Relaxed surfaces of Al2SiSe (Pna21)

Miller indices refer to the conventional cell with roughly a = 7.0 Å, b = 8.1 Å, c = 6.6 Å. A slab's termination, or an adsorbate's site, needn't be the most stable one. Unless it was free, the lattice is the bulk crystal's, which may come from another functional.

A (110) slab (16 Al, 8 Se and 8 Si atoms), relaxed in r2SCAN with the first 14 atoms held:
32
Lattice="6.6495 0 0 0 10.67 0 0 0 23.673" pbc="T T F"
Al 2.422 4.937 9.695
Si 0 5.048 9.711
Si 3.325 2.722 10.05
Al 5.747 2.833 10.066
Al 2.422 8.893 10.898
Si 0 8.894 11.01
Al 5.879 6.632 11.349
Se 3.328 6.581 11.427
Al 2.554 2.078 12.246
Se 0.004 1.994 12.285
Al 5.879 10.302 12.801
Se 3.328 10.387 12.761
Se 0.004 5.8 13.619
Al 2.554 5.749 13.697
Se 6.535 8.133 6.914
Se 3.239 5.79 7.394
Al 2.13 7.89 7.754
Al 5.523 6.273 8.057
Se 6.542 1.268 8.237
Si 3.348 9.638 8.712
Al 2.196 1.057 8.835
Al 5.785 9.684 8.912
Si 3.349 3.493 13.994
Al 5.763 3.482 14.387
Al 5.354 7.615 14.937
Si 0.031 9.629 14.993
Al 2.477 9.37 15.081
Si 3.166 7.117 15.579
Al 2.058 2.401 15.734
Al 5.666 0.856 16.087
Se 3.299 0.466 16.601
Si 6.569 3.001 16.591

A (010) slab (16 Al, 8 Se and 8 Si atoms), relaxed in r2SCAN:
32
Lattice="6.6495 0 0 0 7.0135 0 0 0 28.1723" pbc="T T F"
Si 3.242 3.086 6.643
Se 0.066 0.623 7.097
Al 2.482 1.026 7.558
Al 5.354 2.568 7.56
Al 2.634 4.079 8.778
Se 0.03 4.098 9.024
Si 3.367 6.381 9.057
Al 5.8 6.508 9.13
Al 2.467 0.548 10.988
Se 3.356 2.963 11.035
Si 0.039 0.638 11.07
Al 5.908 2.918 11.188
Al 5.913 6.425 12.99
Si 0.04 4.149 13.114
Al 2.464 4.053 13.148
Se 3.366 6.442 13.07
Al 5.789 2.961 15.024
Se 0.042 0.571 15.102
Si 3.365 2.864 15.058
Al 2.589 0.589 15.182
Al 2.583 4.095 16.984
Se 0.031 4.051 17.137
Si 3.364 6.375 17.103
Al 5.791 6.465 17.184
Al 2.476 0.505 19.042
Si 0.042 0.633 19.116
Se 3.355 2.916 19.148
Al 5.959 2.935 19.394
Al 2.029 4.446 20.613
Al 5.807 5.987 20.615
Se 3.39 6.39 21.076
Si 6.567 3.927 21.53

A (001) slab (16 Al, 8 Se and 8 Si atoms), relaxed in r2SCAN with the first 12 atoms held:
32
Lattice="7.0135 0 0 0 8.041 0 0 0 27.2189" pbc="T T F"
Se 2.938 1.015 11.191
Se 6.445 3.006 11.191
Si 2.87 5.009 11.187
Si 6.377 7.053 11.187
Al 2.955 4.935 13.609
Al 6.462 7.126 13.609
Al 2.912 1.104 13.742
Al 6.419 2.916 13.742
Si 0.637 0.988 14.512
Si 4.143 3.032 14.512
Se 0.569 5.035 14.516
Se 4.076 7.027 14.516
Si 0.344 0.652 7.641
Al 2.625 1.209 7.827
Al 6.558 2.854 7.817
Si 4.134 3.101 7.824
Se 0.461 5.104 7.948
Se 3.977 7.147 7.946
Al 2.837 5.057 8.38
Al 0.482 0.85 10.054
Al 4.082 3.07 10.288
Al 0.53 5.122 10.419
Al 4.126 6.993 10.389
Al 0.597 0.927 16.908
Al 4.152 2.982 16.994
Al 0.518 4.901 16.968
Al 4.038 6.964 17.111
Si 2.857 4.944 17.806
Si 6.43 6.974 17.785
Se 2.907 0.955 17.943
Se 6.453 2.905 17.921
Al 1.44 6.513 18.962

A (100) slab (16 Al, 8 Se and 8 Si atoms), relaxed in r2SCAN:
32
Lattice="6.6495 0 0 0 8.041 0 0 0 25.7137" pbc="T T F"
Si 3.155 2.973 6.539
Se 3.352 7.037 7.045
Al 5.3 3.112 7.468
Al 5.602 6.923 7.743
Al 2.589 4.823 8.02
Al 2.726 1.209 8.129
Se 0.02 1.032 8.174
Si 0.116 4.907 8.189
Si 3.361 1.031 10.456
Se 3.387 5.028 10.514
Al 5.94 5.124 10.495
Al 5.782 0.951 10.597
Al 2.482 7.14 11.61
Al 2.626 2.939 11.717
Se 0.066 3.031 11.694
Si 0.054 7.06 11.716
Si 3.379 3.04 13.998
Al 5.95 6.96 13.997
Se 3.391 7.051 14.02
Al 5.807 3.119 14.103
Al 2.457 4.972 15.117
Se 0.062 1.008 15.2
Al 2.615 1.103 15.218
Si 0.036 5.052 15.257
Si 3.441 0.886 17.524
Se 3.345 5.053 17.54
Al 6.051 5.23 17.585
Al 5.914 0.803 17.694
Al 2.277 2.902 17.971
Al 1.975 7.132 18.245
Se 0.027 3.017 18.669
Si 6.479 6.994 19.175

A (210) slab (32 Al, 16 Se and 16 Si atoms), relaxed in r2SCAN with the first 24 atoms held:
64
Lattice="6.6495 0 0 0 17.5449 0 0 0 26.3376" pbc="T T F"
Si 3.325 13.629 10.992
Al 5.747 13.596 11.099
Al 2.554 15.889 11.349
Se 0.004 15.961 11.29
Se 3.328 3.048 11.854
Al 5.879 2.956 11.867
Se 0.004 5.363 12.086
Al 2.554 5.455 12.074
Al 5.879 10.067 12.591
Se 3.328 9.995 12.65
Al 2.422 12.36 12.842
Si 0 12.327 12.949
Si 3.325 16.905 13.389
Al 5.747 17.006 13.437
Al 2.422 1.579 13.718
Si 0 1.68 13.766
Si 3.325 6.258 14.206
Al 5.747 6.225 14.313
Se 0.004 8.59 14.505
Al 2.554 8.518 14.564
Al 5.879 13.13 15.081
Se 3.328 13.222 15.069
Se 0.004 15.537 15.301
Al 2.554 15.629 15.288
Si 3.124 13.87 6.627
Si 6.522 16.651 7.028
Si 3.214 3.318 7.395
Al 5.22 14.707 7.384
Al 2.023 15.776 7.574
Se 6.612 5.727 8.13
Al 5.361 3.592 8.38
Al 2.346 5.214 8.508
Se 3.311 10.454 8.621
Al 2.643 12.921 8.769
Se 6.61 12.774 8.87
Al 5.819 17.38 9.195
Al 2.373 2.166 9.336
Al 5.571 10.657 9.303
Se 3.242 17.311 9.409
Si 6.615 2.071 9.758
Al 5.714 6.768 10.126
Si 3.288 6.73 10.15
Al 2.452 8.994 10.413
Si 0.018 8.97 10.563
Al 5.872 2.545 15.84
Se 3.309 2.65 15.981
Al 2.42 5.014 16.06
Si 6.646 4.84 16.152
Si 3.33 9.652 16.6
Al 5.768 9.661 16.636
Al 2.401 11.877 16.993
Si 6.622 11.883 17.046
Al 2.18 0.819 17.151
Si 3.378 16.373 17.492
Al 5.537 6.223 17.674
Al 5.841 16.341 17.658
Se 6.59 1.234 17.815
Al 2.256 7.971 17.83
Se 3.251 5.847 18.38
Se 6.6 8.183 18.561
Al 5.65 13.341 18.688
Al 1.983 14.912 18.813
Se 3.271 12.821 19.071
Si 6.487 15.288 19.745

A (120) slab (24 Al, 12 Se and 12 Si atoms), relaxed in r2SCAN:
48
Lattice="6.6495 0 0 0 16.1684 0 0 0 22.2479" pbc="T T F"
Si 6.502 0.116 6.619
Si 6.535 12.14 6.632
Se 0.014 4.054 7.026
Se 0.015 8.057 7.073
Al 2.056 12.076 7.496
Al 1.962 0.01 7.581
Al 2.328 8.116 7.662
Al 2.237 4.115 7.789
Al 6.088 14.182 7.808
Al 5.894 10.269 8.034
Si 3.435 10.169 8.096
Se 3.353 14.229 8.146
Al 6.107 1.883 8.228
Se 3.385 2.012 8.252
Si 3.467 6.072 8.255
Al 5.915 6.076 8.381
Al 2.656 10.166 10.414
Se 0.077 14.152 10.426
Al 2.529 6.098 10.544
Se 0.092 10.116 10.497
Si 0.065 2.091 10.568
Si 0.102 6.131 10.648
Al 2.617 14.158 10.581
Al 2.501 2.02 10.714
Al 5.825 0.065 11.534
Si 3.427 12.123 11.6
Al 5.941 4.096 11.667
Al 5.854 12.156 11.704
Si 3.39 16.163 11.679
Se 3.401 4.102 11.822
Se 3.416 8.138 11.751
Al 5.981 8.088 11.834
Al 2.591 12.178 13.867
Se 0.06 0.074 13.995
Al 2.783 0.203 14.02
Si 0.143 12.182 13.993
Se 0.028 4.025 14.102
Al 2.569 7.985 14.214
Si 0.111 8.085 14.152
Al 2.763 4.072 14.44
Al 5.562 14.139 14.459
Al 5.652 10.138 14.585
Al 5.287 2.076 14.667
Al 5.38 6.179 14.751
Se 3.34 10.197 15.175
Se 3.339 14.2 15.222
Si 3.178 1.97 15.628
Si 3.211 6.114 15.616

A (110) slab (32 Al, 16 Se and 16 Si atoms), relaxed in r2SCAN:
64
Lattice="6.6495 0 0 0 21.3399 0 0 0 25.0463" pbc="T T F"
Se 0.014 18.816 7.006
Se 3.374 16.539 7.496
Al 2.272 18.653 7.828
Al 5.686 16.937 8.129
Se 0 1.273 8.317
Si 3.283 9.277 8.416
Se 0.041 11.823 8.371
Si 3.459 20.413 8.806
Al 2.424 11.426 8.851
Al 2.297 1.186 8.96
Al 5.899 20.399 8.968
Si 6.551 5.205 9.249
Al 5.429 9.853 9.269
Al 2.545 15.586 9.717
Si 0.105 15.611 9.752
Si 3.445 2.925 10.035
Al 5.902 3.03 10.046
Si 3.39 13.339 9.985
Al 5.818 13.357 10.024
Al 2.057 4.911 10.137
Al 2.469 8.858 10.665
Si 0.046 8.804 11.021
Al 2.54 19.635 10.959
Si 0.112 19.556 11.062
Al 5.904 6.491 11.178
Se 3.448 17.273 11.437
Al 6.009 17.289 11.367
Se 3.318 6.611 11.495
Al 2.598 2.188 12.212
Al 2.676 12.677 12.221
Se 0.05 2.043 12.305
Se 0.107 12.614 12.277
Se 3.375 10.337 12.741
Al 5.923 10.193 12.834
Al 6 21.044 12.825
Se 3.431 21.107 12.769
Se 6.643 5.77 13.551
Se 0.123 16.448 13.61
Al 2.685 16.431 13.68
Al 2.579 5.889 13.869
Si 3.37 3.576 14.025
Si 3.436 14.164 13.985
Al 5.865 14.086 14.087
Al 5.794 3.522 14.381
Al 5.381 7.47 14.909
Al 2.578 9.351 15.001
Si 0.12 9.455 15.011
Al 2.493 20.364 15.023
Si 0.065 20.381 15.061
Si 3.429 18.11 15.295
Al 5.87 18.134 15.33
Al 2.105 2.528 15.777
Si 3.226 7.176 15.797
Al 5.622 11.195 16.086
Al 2.575 13.321 16.078
Al 5.749 0.955 16.196
Si 0.134 13.308 16.24
Si 6.608 3.103 16.63
Se 3.365 0.558 16.675
Se 3.325 11.107 16.729
Al 2.361 16.784 16.917
Al 5.597 15.068 17.218
Se 0.049 17.181 17.551
Se 3.339 14.904 18.041

A (210) slab (64 Al, 32 Se and 32 Si atoms), relaxed in r2SCAN:
128
Lattice="6.6495 0 0 0 35.0898 0 0 0 27.1549" pbc="T T F"
Si 3.206 31.395 6.61
Si 6.582 34.164 6.974
Si 3.272 3.333 7.302
Si 3.244 20.868 7.416
Al 5.307 32.204 7.386
Al 2.089 33.298 7.521
Se 0.022 5.747 8.101
Se 0.036 23.311 8.102
Al 5.411 3.587 8.312
Al 5.389 21.247 8.35
Al 2.4 5.199 8.44
Al 2.423 22.826 8.496
Se 3.364 10.41 8.629
Se 3.388 28.025 8.629
Se 0.018 12.738 8.818
Al 2.72 30.483 8.773
Se 0.026 30.349 8.879
Al 5.882 34.909 9.13
Al 2.429 2.153 9.243
Al 5.674 10.61 9.35
Al 5.65 28.218 9.305
Se 3.35 17.346 9.385
Se 3.307 34.88 9.35
Al 2.306 12.37 9.526
Al 2.598 19.811 9.482
Si 0.024 2.07 9.667
Si 0.137 19.761 9.663
Al 5.594 17.78 10.027
Si 3.372 6.667 10.12
Al 5.799 6.685 10.15
Si 3.376 24.32 10.112
Al 5.803 24.324 10.153
Al 2.544 26.583 10.448
Al 2.529 8.892 10.516
Si 0.11 26.529 10.544
Si 0.089 8.911 10.574
Si 3.41 13.767 11.047
Si 3.383 31.235 10.985
Al 5.838 13.605 11.118
Al 5.809 31.191 11.124
Se 0.054 15.95 11.264
Al 2.613 16.063 11.349
Se 0.061 33.537 11.252
Al 2.606 33.497 11.318
Al 5.916 2.849 11.804
Se 3.375 3.024 11.773
Se 3.408 20.616 11.833
Al 5.961 20.514 11.865
Al 2.641 23.052 12.049
Se 0.083 5.311 12.083
Al 2.643 5.387 12.058
Se 0.077 22.907 12.079
Al 5.984 10.056 12.599
Al 5.976 27.595 12.596
Se 3.42 10.013 12.656
Se 3.413 27.554 12.656
Al 2.492 29.945 12.818
Al 2.515 12.422 12.901
Si 0.067 29.866 12.949
Si 0.085 12.323 12.963
Si 3.385 16.945 13.425
Si 3.412 34.443 13.399
Al 5.844 34.483 13.407
Al 2.481 1.562 13.582
Al 5.806 17.024 13.573
Si 0.06 1.64 13.73
Al 2.52 19.192 13.748
Si 0.088 19.232 13.756
Si 3.41 6.262 14.192
Si 3.392 23.809 14.206
Al 5.84 6.164 14.254
Al 5.817 23.73 14.337
Se 0.096 8.572 14.499
Se 0.088 26.121 14.499
Al 2.659 8.529 14.556
Al 2.651 26.08 14.558
Al 5.967 13.198 15.097
Se 3.407 13.275 15.072
Al 5.966 30.623 15.106
Se 3.401 30.768 15.076
Se 0.083 33.059 15.322
Al 2.636 33.161 15.29
Se 0.051 15.561 15.382
Al 2.591 15.736 15.351
Al 5.938 2.522 15.806
Al 5.931 20.178 15.837
Se 3.379 2.635 15.891
Se 3.385 20.138 15.902
Al 2.513 4.98 16.037
Al 2.484 22.484 16.03
Si 0.085 4.818 16.108
Si 0.059 22.44 16.17
Si 3.414 9.674 16.581
Al 5.854 9.693 16.639
Si 3.435 27.146 16.611
Al 5.869 27.092 16.706
Si 0.047 11.918 17.035
Al 2.475 11.901 17.005
Si 0.051 29.355 17.043
Al 2.478 29.351 17.002
Al 2.269 0.806 17.128
Si 3.349 16.515 17.488
Si 3.462 33.914 17.492
Al 5.631 6.215 17.629
Al 5.922 33.864 17.673
Se 0.025 1.239 17.77
Al 2.349 7.975 17.805
Se 6.632 18.795 17.804
Al 2.325 25.457 17.849
Al 5.754 16.432 17.912
Al 2.557 18.766 18.025
Se 3.343 5.847 18.337
Se 3.351 23.326 18.276
Al 6.045 23.192 18.382
Se 0.039 8.175 18.526
Se 0.063 25.65 18.526
Al 5.725 13.386 18.715
Al 5.747 30.849 18.659
Al 2.086 14.998 18.843
Al 2.064 32.428 18.805
Se 3.346 12.838 19.053
Se 3.361 30.364 19.053
Al 5.414 20.377 19.634
Si 6.568 32.807 19.739
Al 1.982 21.471 19.769
Si 6.597 15.252 19.853
Si 3.257 19.511 20.181
Si 6.53 22.28 20.545
